Relaxed structures: Rb4CuPBr3

Hydrostatic pressure was applied to Rb4CuPBr3. The atoms and the lattice relaxed at each pressure.

Rb4CuPBr3 (P-6m2), at 0.5 GPa, spin-polarized, relaxed in PBE (GPAW):
{"group": "P-6m2", "cell": {"a": 9.977, "c": 4.25}, "sites": [["Br", "3j", 0.0014, 0.5007, 0], ["Cu", "1a", 0, 0, 0], ["P", "1b", 0, 0, 0.5], ["Rb", "1d", "1/3", "2/3", 0.5], ["Rb", "3k", 0.377, 0.1885, 0.5]]}

Rb4CuPBr3 (P-6m2), at 1 GPa, spin-polarized, relaxed in PBE (GPAW):
{"group": "P-6m2", "cell": {"a": 9.827, "c": 4.234}, "sites": [["Br", "3j", 0.003, 0.5015, 0], ["Cu", "1a", 0, 0, 0], ["P", "1b", 0, 0, 0.5], ["Rb", "1d", "1/3", "2/3", 0.5], ["Rb", "3k", 0.3787, 0.1893, 0.5]]}

Rb4CuPBr3 (P-6m2), at 2 GPa, spin-polarized, relaxed in PBE (GPAW):
{"group": "P-6m2", "cell": {"a": 9.58, "c": 4.21}, "sites": [["Br", "3j", 0.0057, 0.5029, 0], ["Cu", "1a", 0, 0, 0], ["P", "1b", 0, 0, 0.5], ["Rb", "1d", "1/3", "2/3", 0.5], ["Rb", "3k", 0.3816, 0.1908, 0.5]]}
